Relaxed structures from a DFT study of Ar on Ir's site at the 1/2⟨110⟩ edge dislocation in Ir (Fm-3m)

They can include metastable forms and reference structures, such as a clean host or a free molecule. Learned potentials proposed many of the starting structures, and made any amorphous part.

The defect in the dipole's cell (ArIr743), relaxed in PBEsol with the first 502 atoms held:
744
Lattice="42.242 0 0 0.0701 26.5451 2.3458 0 0 9.383" pbc="T T T"
Ir 19.674 1.133 0.743
Ir 2.668 1.22 0.73
Ir 16.853 1.278 0.72
Ir 5.489 1.352 0.706
Ir 8.315 1.439 0.677
Ir 11.181 1.449 0.669
Ir 14.026 1.4 0.69
Ir 28.224 7.383 0.734
Ir 25.526 7.457 0.736
Ir 22.84 7.565 0.741
Ir 41.702 7.654 0.747
Ir 30.897 0.72 0.81
Ir 33.708 0.748 0.805
Ir 28.086 0.762 0.802
Ir 36.507 0.834 0.788
Ir 25.286 0.861 0.784
Ir 22.484 0.992 0.763
Ir 39.303 0.955 0.769
Ir 42.103 1.085 0.75
Ir 20.177 7.7 0.76
Ir 2.107 7.796 0.775
Ir 17.555 7.863 0.803
Ir 4.707 7.96 0.83
Ir 7.276 8.044 0.896
Ir 9.841 8.022 0.949
Ir 12.414 8.031 0.931
Ir 14.977 8.009 0.867
Ir 6.8 3.602 1.431
Ir 9.733 3.622 1.377
Ir 12.665 3.618 1.392
Ir 26.747 3.003 1.547
Ir 23.969 3.109 1.533
Ir 37.836 3.08 1.538
Ir 21.181 3.238 1.515
Ir 40.616 3.198 1.523
Ir 1.162 3.329 1.503
Ir 18.383 3.382 1.49
Ir 3.962 3.468 1.474
Ir 15.565 3.534 1.456
Ir 24.257 9.728 1.515
Ir 21.604 9.854 1.529
Ir 21.813 16.566 1.547
Ir 29.52 2.937 1.554
Ir 32.292 2.931 1.555
Ir 35.063 2.984 1.55
Ir 18.97 10.005 1.554
Ir 3.313 10.1 1.57
Ir 5.931 10.223 1.606
Ir 13.737 10.248 1.623
Ir 16.351 10.158 1.589
Ir 8.541 10.271 1.633
Ir 11.137 10.272 1.638
Ir 19.172 16.71 1.567
Ir 16.514 16.827 1.579
Ir 5.818 16.881 1.584
Ir 8.494 16.936 1.588
Ir 11.169 16.945 1.59
Ir 13.844 16.908 1.586
Ir 8.284 5.759 2.011
Ir 11.192 5.761 1.983
Ir 14.15 5.728 2.069
Ir 17.116 5.632 2.23
Ir 5.264 5.703 2.182
Ir 30.916 5.138 2.314
Ir 25.435 5.249 2.306
Ir 28.178 5.171 2.312
Ir 33.652 5.159 2.313
Ir 36.393 5.227 2.308
Ir 39.138 5.327 2.3
Ir 22.684 5.359 2.296
Ir 41.892 5.447 2.288
Ir 19.923 5.49 2.277
Ir 2.424 5.579 2.26
Ir 22.99 12.017 2.301
Ir 20.355 12.164 2.323
Ir 23.235 18.714 2.306
Ir 20.597 18.867 2.339
Ir 21.048 25.434 2.341
Ir 40.864 25.39 2.347
Ir 1.424 25.523 2.329
Ir 4.221 25.648 2.309
Ir 18.241 25.573 2.321
Ir 7.017 25.749 2.291
Ir 15.44 25.696 2.301
Ir 9.823 25.798 2.282
Ir 12.638 25.779 2.285
Ir 17.726 12.317 2.352
Ir 4.569 12.395 2.368
Ir 15.094 12.433 2.383
Ir 7.204 12.476 2.398
Ir 9.835 12.503 2.415
Ir 12.462 12.49 2.409
Ir 17.926 18.993 2.353
Ir 4.428 19.056 2.357
Ir 7.128 19.131 2.358
Ir 15.235 19.091 2.356
Ir 9.832 19.166 2.358
Ir 12.534 19.152 2.358
Ir 26.69 25.154 2.39
Ir 23.864 25.29 2.364
Ir 6.901 1.404 3.036
Ir 12.611 1.437 3.022
Ir 9.741 1.451 3.015
Ir 26.686 0.806 3.139
Ir 35.109 0.785 3.143
Ir 23.885 0.924 3.119
Ir 37.904 0.892 3.124
Ir 40.702 1.019 3.105
Ir 21.08 1.062 3.099
Ir 1.263 1.153 3.086
Ir 18.266 1.205 3.077
Ir 4.078 1.289 3.065
Ir 15.44 1.345 3.052
Ir 26.874 7.415 3.08
Ir 24.181 7.507 3.083
Ir 21.505 7.63 3.094
Ir 0.788 7.722 3.104
Ir 18.86 7.777 3.123
Ir 3.413 7.877 3.145
Ir 21.742 14.33 3.109
Ir 19.109 14.479 3.132
Ir 16.465 14.604 3.149
Ir 19.435 21.139 3.143
Ir 2.979 21.211 3.135
Ir 5.723 21.307 3.128
Ir 13.938 21.339 3.125
Ir 16.682 21.254 3.132
Ir 8.463 21.368 3.123
Ir 11.2 21.38 3.123
Ir 29.49 0.733 3.153
Ir 32.305 0.725 3.155
Ir 16.264 7.949 3.179
Ir 5.994 8.019 3.209
Ir 13.695 8.034 3.247
Ir 5.849 14.661 3.157
Ir 8.505 14.715 3.168
Ir 11.159 14.723 3.171
Ir 13.813 14.687 3.163
Ir 25.017 20.865 3.222
Ir 22.2 21.005 3.166
Ir 8.557 8.041 3.273
Ir 11.129 8.018 3.297
Ir 8.262 3.624 3.741
Ir 11.193 3.619 3.722
Ir 19.783 3.308 3.849
Ir 2.56 3.398 3.836
Ir 5.374 3.54 3.803
Ir 16.979 3.456 3.82
Ir 14.134 3.597 3.773
Ir 30.906 2.926 3.9
Ir 28.134 2.964 3.897
Ir 33.677 2.951 3.899
Ir 36.449 3.028 3.89
Ir 25.36 3.052 3.886
Ir 39.225 3.137 3.877
Ir 22.576 3.172 3.871
Ir 42.009 3.262 3.859
Ir 25.59 9.676 3.856
Ir 22.928 9.787 3.867
Ir 20.285 9.927 3.886
Ir 2.001 10.024 3.9
Ir 17.659 10.085 3.916
Ir 4.623 10.17 3.934
Ir 23.126 16.487 3.878
Ir 20.495 16.641 3.904
Ir 4.482 16.838 3.927
Ir 17.845 16.773 3.92
Ir 7.156 16.914 3.933
Ir 9.832 16.946 3.935
Ir 12.507 16.933 3.934
Ir 15.18 16.873 3.929
Ir 1.507 23.342 3.911
Ir 20.944 23.258 3.926
Ir 18.154 23.39 3.906
Ir 4.286 23.459 3.897
Ir 7.058 23.548 3.886
Ir 15.374 23.501 3.892
Ir 9.83 23.593 3.882
Ir 12.601 23.575 3.884
Ir 15.043 10.213 3.953
Ir 7.238 10.257 3.968
Ir 9.84 10.274 3.984
Ir 12.435 10.265 3.979
Ir 23.743 23.113 3.952
Ir 9.744 5.763 4.33
Ir 6.777 5.737 4.43
Ir 12.648 5.752 4.35
Ir 15.676 5.691 4.517
Ir 24.061 5.301 4.647
Ir 37.765 5.274 4.65
Ir 21.305 5.423 4.634
Ir 40.514 5.385 4.641
Ir 1.031 5.513 4.623
Ir 3.833 5.646 4.58
Ir 18.526 5.561 4.604
Ir 24.311 11.953 4.638
Ir 5.619 25.703 4.646
Ir 14.04 25.745 4.637
Ir 8.418 25.781 4.63
Ir 11.232 25.798 4.628
Ir 29.547 5.148 4.66
Ir 32.284 5.142 4.66
Ir 26.807 5.205 4.655
Ir 35.022 5.188 4.657
Ir 21.671 12.089 4.657
Ir 19.04 12.241 4.683
Ir 3.253 12.332 4.699
Ir 5.886 12.443 4.729
Ir 16.41 12.382 4.713
Ir 13.778 12.468 4.744
Ir 21.922 18.794 4.672
Ir 19.265 18.933 4.693
Ir 16.582 19.046 4.701
Ir 5.777 19.098 4.703
Ir 13.885 19.127 4.703
Ir 8.48 19.154 4.704
Ir 11.183 19.165 4.704
Ir 25.277 25.217 4.721
Ir 22.454 25.363 4.698
Ir 19.644 25.504 4.677
Ir 42.266 25.457 4.684
Ir 2.823 25.587 4.665
Ir 16.84 25.638 4.656
Ir 8.52 12.495 4.755
Ir 11.148 12.501 4.761
Ir 28.104 25.104 4.752
Ir 19.675 1.132 5.434
Ir 42.103 1.085 5.442
Ir 2.668 1.22 5.422
Ir 16.853 1.279 5.411
Ir 5.489 1.353 5.398
Ir 8.315 1.439 5.369
Ir 11.181 1.449 5.36
Ir 14.027 1.4 5.381
Ir 28.224 7.383 5.425
Ir 25.526 7.457 5.427
Ir 22.84 7.565 5.433
Ir 41.702 7.653 5.439
Ir 23.057 14.252 5.441
Ir 30.897 0.719 5.501
Ir 33.708 0.748 5.496
Ir 28.086 0.762 5.494
Ir 36.507 0.834 5.479
Ir 25.286 0.861 5.475
Ir 22.484 0.992 5.455
Ir 39.303 0.955 5.46
Ir 20.177 7.7 5.451
Ir 2.107 7.796 5.467
Ir 17.555 7.863 5.494
Ir 4.706 7.96 5.521
Ir 20.427 14.406 5.467
Ir 17.789 14.546 5.487
Ir 4.521 14.617 5.497
Ir 7.177 14.694 5.509
Ir 9.832 14.725 5.517
Ir 12.485 14.711 5.514
Ir 15.139 14.652 5.502
Ir 23.603 20.935 5.532
Ir 20.814 21.075 5.497
Ir 18.057 21.2 5.483
Ir 4.352 21.263 5.477
Ir 7.094 21.343 5.471
Ir 15.309 21.3 5.474
Ir 9.832 21.38 5.468
Ir 12.568 21.366 5.469
Ir 7.276 8.044 5.588
Ir 9.841 8.022 5.641
Ir 12.414 8.031 5.622
Ir 14.977 8.009 5.559
Ir 15.564 3.534 6.148
Ir 6.8 3.602 6.122
Ir 9.733 3.622 6.068
Ir 12.665 3.618 6.084
Ir 29.52 2.937 6.245
Ir 32.292 2.931 6.246
Ir 26.747 3.003 6.238
Ir 35.063 2.984 6.241
Ir 23.969 3.109 6.225
Ir 37.836 3.08 6.229
Ir 21.181 3.238 6.207
Ir 40.616 3.198 6.214
Ir 1.162 3.329 6.194
Ir 18.384 3.381 6.181
Ir 3.962 3.468 6.166
Ir 24.257 9.728 6.206
Ir 21.604 9.854 6.221
Ir 18.97 10.005 6.245
Ir 21.813 16.566 6.238
Ir 2.897 23.403 6.249
Ir 16.763 23.449 6.244
Ir 5.673 23.508 6.236
Ir 13.988 23.544 6.232
Ir 8.444 23.577 6.229
Ir 11.215 23.592 6.228
Ir 3.313 10.1 6.262
Ir 5.931 10.223 6.298
Ir 13.737 10.248 6.314
Ir 16.351 10.158 6.28
Ir 8.541 10.271 6.324
Ir 11.137 10.272 6.33
Ir 19.172 16.71 6.259
Ir 16.514 16.827 6.271
Ir 5.818 16.881 6.276
Ir 8.494 16.936 6.28
Ir 11.169 16.945 6.281
Ir 13.844 16.908 6.277
Ir 25.15 23.037 6.315
Ir 22.343 23.187 6.283
Ir 19.548 23.326 6.261
Ir 8.284 5.759 6.702
Ir 11.192 5.761 6.675
Ir 14.15 5.728 6.76
Ir 17.116 5.632 6.922
Ir 5.264 5.703 6.873
Ir 30.916 5.138 7.006
Ir 25.435 5.249 6.998
Ir 28.178 5.17 7.004
Ir 33.652 5.159 7.005
Ir 36.393 5.227 7
Ir 39.138 5.327 6.992
Ir 22.684 5.359 6.987
Ir 41.892 5.447 6.98
Ir 19.923 5.49 6.968
Ir 2.424 5.579 6.952
Ir 22.99 12.017 6.993
Ir 20.355 12.164 7.015
Ir 17.726 12.317 7.043
Ir 23.235 18.714 6.997
Ir 20.597 18.867 7.031
Ir 17.926 18.993 7.044
Ir 4.428 19.056 7.048
Ir 7.128 19.131 7.049
Ir 15.235 19.091 7.048
Ir 9.832 19.166 7.05
Ir 12.534 19.152 7.049
Ir 21.048 25.434 7.033
Ir 40.864 25.39 7.039
Ir 1.424 25.523 7.02
Ir 4.221 25.648 7.001
Ir 18.241 25.573 7.013
Ir 7.017 25.749 6.983
Ir 15.441 25.696 6.992
Ir 9.823 25.798 6.973
Ir 12.638 25.779 6.977
Ir 4.569 12.395 7.059
Ir 15.094 12.433 7.075
Ir 7.204 12.476 7.089
Ir 9.835 12.503 7.106
Ir 12.462 12.49 7.101
Ir 26.691 25.154 7.082
Ir 23.864 25.29 7.055
Ir 15.44 1.345 7.743
Ir 6.901 1.405 7.728
Ir 12.611 1.437 7.714
Ir 9.741 1.451 7.706
Ir 29.49 0.733 7.845
Ir 32.305 0.726 7.846
Ir 26.686 0.806 7.831
Ir 35.109 0.785 7.834
Ir 23.885 0.924 7.811
Ir 37.904 0.892 7.816
Ir 40.702 1.019 7.797
Ir 21.08 1.062 7.791
Ir 1.264 1.153 7.778
Ir 18.266 1.205 7.769
Ir 4.078 1.289 7.756
Ir 26.874 7.415 7.772
Ir 24.181 7.507 7.775
Ir 21.505 7.63 7.786
Ir 0.788 7.722 7.796
Ir 18.86 7.777 7.815
Ir 3.413 7.877 7.837
Ir 21.742 14.33 7.801
Ir 19.109 14.479 7.824
Ir 16.465 14.604 7.841
Ir 5.849 14.661 7.849
Ir 19.435 21.139 7.835
Ir 2.979 21.211 7.827
Ir 5.723 21.307 7.819
Ir 13.938 21.339 7.817
Ir 16.682 21.254 7.824
Ir 8.463 21.368 7.815
Ir 11.2 21.38 7.814
Ir 16.264 7.949 7.87
Ir 5.994 8.019 7.9
Ir 13.695 8.034 7.938
Ir 8.505 14.715 7.86
Ir 11.159 14.723 7.863
Ir 13.813 14.687 7.855
Ir 25.017 20.865 7.913
Ir 22.2 21.005 7.857
Ir 8.558 8.041 7.964
Ir 11.129 8.018 7.988
Ir 8.262 3.625 8.433
Ir 11.194 3.619 8.413
Ir 19.783 3.308 8.541
Ir 2.56 3.398 8.527
Ir 5.374 3.54 8.494
Ir 16.979 3.456 8.511
Ir 14.134 3.597 8.465
Ir 25.59 9.676 8.547
Ir 30.906 2.926 8.592
Ir 28.134 2.964 8.589
Ir 33.677 2.951 8.591
Ir 36.449 3.028 8.582
Ir 25.359 3.052 8.578
Ir 39.225 3.137 8.568
Ir 22.576 3.172 8.562
Ir 42.009 3.262 8.551
Ir 22.928 9.787 8.558
Ir 20.285 9.927 8.577
Ir 2.001 10.024 8.591
Ir 17.659 10.085 8.608
Ir 4.623 10.17 8.625
Ir 15.043 10.213 8.644
Ir 23.126 16.487 8.569
Ir 20.495 16.641 8.596
Ir 4.482 16.838 8.619
Ir 17.845 16.773 8.612
Ir 7.156 16.914 8.624
Ir 9.832 16.946 8.627
Ir 12.507 16.933 8.625
Ir 15.18 16.873 8.62
Ir 23.743 23.113 8.644
Ir 1.507 23.342 8.603
Ir 20.944 23.258 8.617
Ir 18.154 23.39 8.598
Ir 4.286 23.459 8.588
Ir 7.058 23.548 8.577
Ir 15.374 23.501 8.583
Ir 9.83 23.593 8.574
Ir 12.601 23.575 8.575
Ir 7.238 10.257 8.659
Ir 9.84 10.274 8.675
Ir 12.435 10.265 8.671
Ir 9.744 5.764 9.022
Ir 12.648 5.752 9.041
Ir 6.776 5.737 9.122
Ir 15.676 5.691 9.209
Ir 26.807 5.205 9.347
Ir 35.022 5.188 9.348
Ir 24.061 5.301 9.339
Ir 37.765 5.274 9.342
Ir 21.305 5.423 9.326
Ir 40.515 5.385 9.332
Ir 1.031 5.513 9.315
Ir 3.833 5.646 9.271
Ir 18.526 5.561 9.295
Ir 24.311 11.953 9.33
Ir 21.671 12.089 9.349
Ir 16.84 25.638 9.348
Ir 5.619 25.703 9.337
Ir 14.04 25.745 9.329
Ir 8.418 25.781 9.322
Ir 11.232 25.798 9.319
Ir 29.547 5.148 9.351
Ir 32.284 5.142 9.352
Ir 19.04 12.241 9.374
Ir 3.253 12.332 9.39
Ir 5.886 12.443 9.421
Ir 16.41 12.382 9.404
Ir 8.52 12.495 9.446
Ir 13.777 12.468 9.436
Ir 21.922 18.794 9.363
Ir 19.265 18.933 9.385
Ir 16.582 19.046 9.392
Ir 5.777 19.098 9.395
Ir 13.885 19.127 9.395
Ir 8.48 19.154 9.395
Ir 11.183 19.165 9.395
Ir 28.104 25.105 9.444
Ir 25.277 25.217 9.413
Ir 22.454 25.363 9.389
Ir 19.644 25.504 9.369
Ir 42.266 25.457 9.375
Ir 2.823 25.587 9.356
Ir 11.148 12.501 9.452
Ir 23.057 14.252 10.132
Ir 20.427 14.406 10.159
Ir 17.789 14.546 10.179
Ir 4.521 14.617 10.188
Ir 7.177 14.694 10.201
Ir 9.832 14.725 10.209
Ir 12.485 14.711 10.206
Ir 15.139 14.652 10.194
Ir 23.603 20.935 10.224
Ir 20.814 21.075 10.189
Ir 18.057 21.2 10.175
Ir 4.352 21.263 10.168
Ir 7.094 21.343 10.162
Ir 15.309 21.3 10.166
Ir 9.832 21.38 10.16
Ir 12.568 21.366 10.161
Ir 2.897 23.403 10.941
Ir 16.763 23.449 10.936
Ir 5.673 23.508 10.928
Ir 13.988 23.544 10.924
Ir 8.444 23.577 10.92
Ir 11.215 23.592 10.92
Ir 25.15 23.037 11.006
Ir 22.343 23.187 10.975
Ir 19.548 23.326 10.952
Ir 30.925 7.351 0.732
Ir 33.629 7.367 0.734
Ir 36.333 7.431 0.735
Ir 39.028 7.529 0.736
Ir 32.244 16.256 1.447
Ir 26.924 9.634 1.507
Ir 29.597 9.581 1.504
Ir 32.272 9.568 1.503
Ir 34.949 9.609 1.506
Ir 37.624 9.687 1.513
Ir 40.285 9.811 1.524
Ir 0.686 9.949 1.541
Ir 27.066 16.292 1.475
Ir 29.669 16.252 1.453
Ar 34.839 16.308 1.478
Ir 24.437 16.409 1.514
Ir 37.504 16.37 1.513
Ir 40.1 16.518 1.542
Ir 0.484 16.661 1.564
Ir 3.151 16.787 1.577
Ir 30.962 18.492 2.135
Ir 33.535 18.65 2.143
Ir 25.826 18.545 2.245
Ir 28.393 18.486 2.177
Ir 28.29 11.823 2.272
Ir 30.944 11.794 2.267
Ir 33.595 11.798 2.273
Ir 25.635 11.898 2.285
Ir 36.256 11.857 2.286
Ir 38.906 11.975 2.299
Ir 41.546 12.113 2.315
Ir 1.938 12.26 2.339
Ir 36.106 18.573 2.252
Ir 38.694 18.664 2.292
Ir 41.32 18.823 2.338
Ir 1.741 18.948 2.351
Ir 29.514 25.085 2.418
Ir 32.383 25.082 2.423
Ir 35.229 25.129 2.394
Ir 38.05 25.251 2.368
Ir 29.641 14.024 3.025
Ir 32.282 14.039 3.01
Ir 27.007 14.073 3.047
Ir 29.574 7.361 3.08
Ir 32.277 7.355 3.08
Ir 34.981 7.394 3.08
Ir 37.681 7.477 3.081
Ir 40.368 7.588 3.086
Ir 34.899 13.983 3.088
Ir 24.373 14.18 3.079
Ir 37.515 14.153 3.062
Ir 40.162 14.279 3.101
Ir 0.555 14.427 3.125
Ir 3.197 14.561 3.143
Ir 0.228 21.094 3.145
Ir 36.909 20.84 3.226
Ir 39.705 20.964 3.173
Ir 28.018 20.782 3.393
Ir 30.933 20.756 3.449
Ir 33.828 20.824 3.453
Ir 30.934 9.572 3.847
Ir 25.746 16.341 3.84
Ir 28.357 16.264 3.811
Ir 30.962 16.252 3.802
Ir 28.261 9.601 3.85
Ir 33.61 9.581 3.85
Ir 36.288 9.641 3.855
Ir 38.955 9.749 3.862
Ir 41.608 9.877 3.876
Ir 33.55 16.239 3.865
Ir 36.19 16.309 3.893
Ir 38.789 16.441 3.882
Ir 41.42 16.594 3.903
Ir 1.821 16.728 3.917
Ir 40.963 23.215 3.93
Ir 35.35 22.934 3.995
Ir 26.569 22.961 3.988
Ir 38.159 23.073 3.957
Ir 29.486 22.907 4.052
Ir 32.362 22.919 4.062
Ir 29.673 18.494 4.493
Ir 32.248 18.492 4.475
Ir 34.81 18.477 4.515
Ir 29.616 11.803 4.614
Ir 32.269 11.793 4.614
Ir 34.925 11.812 4.635
Ir 26.962 11.855 4.623
Ir 37.582 11.916 4.637
Ir 27.11 18.499 4.556
Ir 24.536 18.625 4.623
Ir 37.392 18.593 4.602
Ir 40.228 12.04 4.651
Ir 0.621 12.186 4.671
Ir 39.998 18.748 4.667
Ir 0.406 18.889 4.691
Ir 3.083 19.006 4.701
Ir 36.642 25.187 4.727
Ir 39.462 25.325 4.703
Ir 30.945 25.083 4.775
Ir 33.819 25.089 4.752
Ir 30.926 7.352 5.425
Ir 33.63 7.369 5.427
Ir 36.332 7.431 5.427
Ir 39.026 7.531 5.429
Ir 28.321 14.042 5.378
Ir 30.95 14.015 5.365
Ir 33.579 14.019 5.387
Ir 25.688 14.118 5.409
Ir 36.216 14.084 5.411
Ir 38.851 14.202 5.432
Ir 41.482 14.353 5.459
Ir 1.876 14.497 5.48
Ir 38.303 20.899 5.542
Ir 41.093 21.03 5.5
Ir 1.604 21.156 5.486
Ir 26.485 20.815 5.641
Ir 35.376 20.792 5.679
Ir 29.496 20.763 5.788
Ir 32.367 20.765 5.784
Ir 32.247 16.248 6.141
Ir 29.654 16.251 6.144
Ir 26.924 9.633 6.198
Ir 29.597 9.579 6.195
Ir 32.272 9.572 6.193
Ir 34.949 9.616 6.195
Ir 37.623 9.694 6.203
Ir 40.284 9.81 6.215
Ir 0.686 9.948 6.232
Ir 27.053 16.293 6.168
Ir 34.862 16.273 6.167
Ir 24.437 16.409 6.205
Ir 37.491 16.368 6.204
Ir 40.107 16.518 6.234
Ir 0.495 16.663 6.256
Ir 3.15 16.787 6.269
Ir 36.755 22.999 6.322
Ir 39.568 23.146 6.287
Ir 0.115 23.28 6.266
Ir 28.007 22.913 6.365
Ir 30.936 22.912 6.41
Ir 33.872 22.904 6.373
Ir 30.962 18.507 6.82
Ir 33.535 18.505 6.847
Ir 25.825 18.548 6.936
Ir 28.392 18.483 6.87
Ir 36.111 18.513 6.906
Ir 28.288 11.822 6.963
Ir 30.941 11.793 6.955
Ir 33.595 11.807 6.967
Ir 25.635 11.898 6.976
Ir 36.254 11.866 6.977
Ir 38.907 11.976 6.986
Ir 41.547 12.11 7.006
Ir 1.938 12.26 7.03
Ir 38.688 18.673 6.989
Ir 41.318 18.821 7.028
Ir 1.742 18.95 7.044
Ir 29.515 25.083 7.11
Ir 32.393 25.077 7.109
Ir 35.226 25.128 7.088
Ir 38.051 25.251 7.059
Ir 29.636 14.023 7.716
Ir 32.263 14.02 7.72
Ir 27.003 14.073 7.738
Ir 29.574 7.361 7.771
Ir 32.275 7.355 7.77
Ir 34.981 7.395 7.772
Ir 37.683 7.478 7.772
Ir 40.368 7.588 7.777
Ir 34.899 14.062 7.757
Ir 37.535 14.136 7.769
Ir 24.372 14.179 7.771
Ir 40.166 14.279 7.794
Ir 0.558 14.426 7.816
Ir 3.198 14.561 7.834
Ir 0.227 21.094 7.837
Ir 36.887 20.822 7.927
Ir 39.705 20.962 7.86
Ir 28.012 20.782 8.082
Ir 30.932 20.762 8.141
Ir 33.818 20.8 8.093
Ir 33.541 16.272 8.441
Ir 28.261 9.602 8.542
Ir 30.937 9.577 8.541
Ir 33.611 9.578 8.54
Ir 36.286 9.639 8.545
Ir 30.957 16.249 8.475
Ir 25.745 16.341 8.533
Ir 28.356 16.264 8.496
Ir 36.18 16.318 8.48
Ir 38.952 9.756 8.556
Ir 41.608 9.876 8.568
Ir 38.788 16.438 8.557
Ir 41.42 16.59 8.588
Ir 1.82 16.728 8.609
Ir 38.165 23.07 8.648
Ir 40.962 23.214 8.622
Ir 29.475 22.907 8.742
Ir 32.388 22.913 8.746
Ir 35.337 22.932 8.687
Ir 26.569 22.962 8.68
Ir 27.112 18.499 9.247
Ir 29.677 18.496 9.182
Ir 32.262 18.468 9.2
Ir 34.816 18.586 9.159
Ir 29.615 11.805 9.305
Ir 32.264 11.781 9.301
Ir 34.926 11.818 9.31
Ir 26.962 11.855 9.315
Ir 37.585 11.905 9.325
Ir 40.228 12.043 9.342
Ir 24.537 18.626 9.316
Ir 37.382 18.553 9.317
Ir 0.621 12.185 9.363
Ir 39.995 18.749 9.356
Ir 0.404 18.887 9.381
Ir 3.082 19.006 9.393
Ir 33.813 25.092 9.447
Ir 36.64 25.185 9.414
Ir 39.459 25.322 9.395
Ir 30.949 25.078 9.46
Ir 28.32 14.041 10.069
Ir 30.951 14.019 10.061
Ir 33.566 13.972 10.057
Ir 36.227 14.032 10.088
Ir 25.688 14.12 10.102
Ir 38.846 14.208 10.128
Ir 41.481 14.353 10.15
Ir 1.876 14.498 10.173
Ir 38.307 20.888 10.224
Ir 41.091 21.029 10.191
Ir 1.603 21.155 10.177
Ir 26.487 20.815 10.334
Ir 35.315 20.809 10.402
Ir 29.492 20.764 10.476
Ir 32.35 20.785 10.457
Ir 36.757 22.997 11.003
Ir 39.566 23.144 10.978
Ir 0.114 23.28 10.957
Ir 28.008 22.913 11.059
Ir 30.932 22.916 11.096
Ir 33.853 22.921 11.078
